Relaxed structures: Fm-3m TaC(100) on F-43m CuBr(110)

9 cells of TaC(100) on 4 of CuBr(110), with [01-2] along [1-1-1]; the film is strained by +3.1% and −2.8% in the plane and +0.1% along its normal. The learned potential PET-MAD placed the film on the substrate, for up to three pairs of terminations. DFT then relaxed up to 6 Å on each side of the interface, with the rest of the substrate held and the rest of the film rigid, and the same atoms of each slab alone.

The interface (48 Br, 54 C, 48 Cu and 54 Ta atoms), relaxed in r2SCAN+rVV10:
204
Lattice="7.953 5.6236 0 -7.953 5.6236 0 0 0 50.4" pbc="T T F"
Br -3.954 3.847 7.505
Br 0.022 3.847 7.505
Br 3.999 3.847 7.505
Br 0.022 9.471 7.505
Cu -1.964 3.304 8.77
Cu 2.012 3.304 8.77
Cu -1.964 8.927 8.77
Cu 2.012 8.927 8.77
Cu -3.959 5.019 9.548
Cu 0.018 5.019 9.548
Cu 3.994 5.019 9.548
Cu 0.018 10.642 9.548
Br -5.949 6.626 9.649
Br -1.973 6.626 9.649
Br 2.004 6.626 9.649
Br 5.98 6.626 9.649
Cu -1.984 2.685 11.329
Cu 1.993 2.685 11.329
Cu -1.984 8.309 11.329
Cu 1.993 8.309 11.329
Br -3.971 4.041 11.752
Br 0.005 4.041 11.752
Br 3.982 4.041 11.752
Br 0.005 9.665 11.752
Cu 0 0 13.583
Br -1.988 1.406 13.583
Br 1.988 1.406 13.583
Cu -3.977 5.624 13.583
Cu 0 5.624 13.583
Cu 3.977 5.624 13.583
Br -1.988 7.03 13.583
Br 1.988 7.03 13.583
Cu -1.988 2.812 15.571
Cu 1.988 2.812 15.571
Br -3.977 4.218 15.571
Br 0 4.218 15.571
Br 3.976 4.218 15.571
Cu -1.988 8.435 15.571
Cu 1.988 8.435 15.571
Br 0 9.841 15.571
Cu 0 0 17.559
Br -1.988 1.406 17.559
Br 1.988 1.406 17.559
Cu -3.977 5.624 17.559
Cu 0 5.624 17.559
Cu 3.977 5.624 17.559
Br -1.988 7.03 17.559
Br 1.988 7.03 17.559
Cu -1.988 2.812 19.548
Cu 1.988 2.812 19.548
Br -3.977 4.218 19.548
Br 0 4.218 19.548
Br 3.976 4.218 19.548
Cu -1.988 8.435 19.548
Cu 1.988 8.435 19.548
Br 0 9.841 19.548
Cu 0 0 21.536
Br -1.988 1.406 21.536
Br 1.988 1.406 21.536
Cu -3.977 5.624 21.536
Cu 0 5.624 21.536
Cu 3.977 5.624 21.536
Br -1.988 7.03 21.536
Br 1.988 7.03 21.536
Cu -1.988 2.812 23.524
Cu 1.988 2.812 23.524
Br -3.977 4.218 23.524
Br 0 4.218 23.524
Br 3.976 4.218 23.524
Cu -1.988 8.435 23.524
Cu 1.988 8.435 23.524
Br 0 9.841 23.524
Br 1.793 6.785 25.282
Br -5.833 6.889 25.412
Br 5.807 6.873 25.395
Cu -0.006 0.129 25.507
Cu -0.622 5.362 25.615
Br -2.048 7.247 25.602
Cu 3.62 5.239 25.701
Cu -3.413 5.29 25.662
Cu -1.924 3.346 26.558
Cu 2.369 3.066 27.008
Cu 1.805 8.377 27.008
Br 0.18 4.086 27.454
Br -4.13 3.964 27.561
Br 0.059 9.903 27.581
Br 4.238 4.342 27.793
Cu -1.789 8.516 28.257
Br 2.002 6.765 28.887
Br -1.584 1.466 29.03
Br -2.151 6.301 28.959
Br -5.639 7.211 29.088
Cu -4.562 5.104 29.793
Cu -0.96 10.354 29.823
Cu 0.032 5.849 29.891
Cu 4.228 6.324 29.876
C 2.428 4.153 31.739
C -4.644 5.4 31.721
C -1.103 10.403 31.732
C 0.645 1.665 31.808
C -1.984 3.539 31.757
C -0.227 6.042 31.797
C 4.189 6.679 31.782
C -2.881 7.914 31.776
C 1.543 8.527 31.77
Ta -1.522 1.388 31.875
Ta -4.2 3.219 31.924
Ta 0.241 3.817 31.942
Ta 4.624 4.416 31.917
Ta -6.838 5.087 31.936
Ta -2.437 5.729 31.896
Ta 1.985 6.342 31.883
Ta -5.12 7.615 31.87
Ta -0.658 8.224 31.931
C -1.548 1.344 34.01
C -4.197 3.224 34.001
Ta -1.991 3.519 34.044
C 0.224 3.841 34.007
Ta 2.439 4.145 34.048
C 4.64 4.459 33.991
C -6.843 5.082 34.004
Ta -4.623 5.415 34.037
C -2.425 5.71 34.006
Ta -0.223 6.032 34.045
C 1.989 6.333 34
Ta 4.202 6.647 34.042
C -5.091 7.592 34.006
C -0.668 8.226 34.003
Ta -1.115 10.413 34.038
Ta 0.656 1.639 34.064
Ta -2.887 7.889 34.051
Ta 1.556 8.524 34.055
Ta -1.549 1.343 36.221
Ta -4.202 3.207 36.216
Ta 0.222 3.843 36.217
Ta 4.639 4.467 36.217
Ta -6.85 5.09 36.212
Ta -2.432 5.716 36.212
Ta 1.991 6.34 36.222
Ta -5.085 7.59 36.213
Ta -0.659 8.206 36.212
C 0.66 1.655 36.275
C -1.989 3.53 36.269
C 2.43 4.153 36.268
C -4.641 5.4 36.255
C -0.22 6.027 36.266
C 4.197 6.65 36.264
C -2.871 7.904 36.268
C 1.547 8.526 36.271
C -1.106 10.399 36.255
C -1.547 1.339 38.469
Ta 0.662 1.652 38.469
C -4.198 3.214 38.469
Ta -1.989 3.526 38.469
C 0.22 3.839 38.469
Ta 2.429 4.151 38.469
C 4.639 4.463 38.469
C -6.849 5.088 38.469
Ta -4.64 5.401 38.469
C -2.431 5.713 38.469
Ta -0.221 6.025 38.469
C 1.988 6.338 38.469
Ta 4.197 6.65 38.469
C -5.082 7.588 38.469
Ta -2.873 7.9 38.469
C -0.663 8.212 38.469
Ta 1.546 8.525 38.469
Ta -1.105 10.399 38.469
Ta -1.547 1.339 40.64
Ta -4.198 3.214 40.64
Ta 0.22 3.839 40.64
Ta 4.639 4.463 40.64
Ta -6.849 5.088 40.64
Ta -2.431 5.713 40.64
Ta 1.988 6.338 40.64
Ta -5.082 7.588 40.64
Ta -0.663 8.213 40.64
C 0.661 1.651 40.717
C -1.99 3.525 40.717
C 2.428 4.15 40.717
C -4.641 5.4 40.717
C -0.223 6.024 40.717
C 4.195 6.649 40.717
C -2.874 7.899 40.717
C 1.544 8.524 40.717
C -1.107 10.398 40.717
Ta 0.665 1.655 42.775
Ta -1.986 3.529 42.775
Ta 2.432 4.154 42.775
Ta -4.637 5.404 42.775
Ta -0.219 6.028 42.775
Ta 4.2 6.653 42.775
Ta -2.87 7.903 42.775
Ta 1.549 8.528 42.775
Ta -1.102 10.402 42.775
C -1.544 1.34 42.993
C -4.195 3.215 42.993
C 0.224 3.84 42.993
C 4.642 4.464 42.993
C -6.846 5.089 42.993
C -2.427 5.714 42.993
C 1.991 6.339 42.993
C -5.078 7.589 42.993
C -0.66 8.213 42.993

The strained slab of Fm-3m TaC(100) alone (54 C and 54 Ta atoms), relaxed in r2SCAN+rVV10:
108
Lattice="7.953 5.6236 0 -7.953 5.6236 0 0 0 25.6" pbc="T T F"
C 0.642 1.617 7.166
C -2.009 3.491 7.166
C 2.409 4.116 7.166
C -4.66 5.366 7.166
C -0.242 5.991 7.166
C 4.177 6.616 7.166
C -2.893 7.865 7.166
C 1.526 8.49 7.166
C -1.125 10.365 7.166
Ta -1.567 1.305 7.371
Ta -4.218 3.179 7.371
Ta 0.2 3.804 7.371
Ta 4.618 4.429 7.371
Ta -6.869 5.054 7.371
Ta -2.451 5.678 7.371
Ta 1.967 6.303 7.371
Ta -5.102 7.553 7.371
Ta -0.684 8.178 7.371
C -1.568 1.304 9.438
C -4.218 3.179 9.438
C 0.2 3.804 9.438
C 4.618 4.429 9.438
C -6.87 5.054 9.438
C -2.451 5.678 9.438
C 1.967 6.303 9.438
C -5.102 7.553 9.438
C -0.684 8.178 9.438
Ta 0.642 1.617 9.502
Ta -2.009 3.492 9.502
Ta 2.409 4.117 9.502
Ta -4.66 5.366 9.502
Ta -0.242 5.991 9.502
Ta 4.176 6.616 9.502
Ta -2.893 7.866 9.502
Ta 1.525 8.49 9.502
Ta -1.126 10.365 9.502
Ta -1.567 1.307 11.654
C 0.643 1.619 11.708
Ta -4.218 3.181 11.654
C -2.008 3.493 11.708
Ta 0.201 3.806 11.654
C 2.41 4.118 11.708
Ta 4.619 4.431 11.654
Ta -6.869 5.056 11.654
C -4.659 5.368 11.708
Ta -2.45 5.681 11.654
C -0.241 5.993 11.708
Ta 1.968 6.305 11.654
C 4.177 6.618 11.708
Ta -5.101 7.555 11.654
C -2.892 7.867 11.708
Ta -0.683 8.18 11.654
C 1.526 8.492 11.708
C -1.125 10.367 11.708
C -1.567 1.304 13.908
Ta 0.642 1.617 13.908
C -4.218 3.179 13.908
Ta -2.009 3.491 13.908
C 0.2 3.804 13.908
Ta 2.409 4.116 13.908
C 4.618 4.428 13.908
C -6.869 5.053 13.908
Ta -4.66 5.366 13.908
C -2.451 5.678 13.908
Ta -0.242 5.991 13.908
C 1.967 6.303 13.908
Ta 4.177 6.615 13.908
C -5.102 7.553 13.908
Ta -2.893 7.865 13.908
C -0.684 8.178 13.908
Ta 1.526 8.49 13.908
Ta -1.125 10.364 13.908
Ta -1.567 1.304 16.079
Ta -4.218 3.179 16.079
Ta 0.2 3.804 16.079
Ta 4.618 4.429 16.079
Ta -6.869 5.054 16.079
Ta -2.451 5.678 16.079
Ta 1.967 6.303 16.079
Ta -5.102 7.553 16.079
Ta -0.684 8.178 16.079
C 0.64 1.616 16.156
C -2.011 3.49 16.156
C 2.408 4.115 16.156
C -4.662 5.365 16.156
C -0.243 5.99 16.156
C 4.175 6.614 16.156
C -2.894 7.864 16.156
C 1.524 8.489 16.156
C -1.127 10.364 16.156
Ta 0.645 1.62 18.214
Ta -2.006 3.494 18.214
Ta 2.412 4.119 18.214
Ta -4.657 5.369 18.214
Ta -0.239 5.994 18.214
Ta 4.179 6.618 18.214
Ta -2.89 7.868 18.214
Ta 1.528 8.493 18.214
Ta -1.123 10.368 18.214
C -1.564 1.305 18.432
C -4.215 3.18 18.432
C 0.203 3.805 18.432
C 4.622 4.429 18.432
C -6.866 5.054 18.432
C -2.448 5.679 18.432
C 1.971 6.304 18.432
C -5.099 7.554 18.432
C -0.68 8.179 18.432
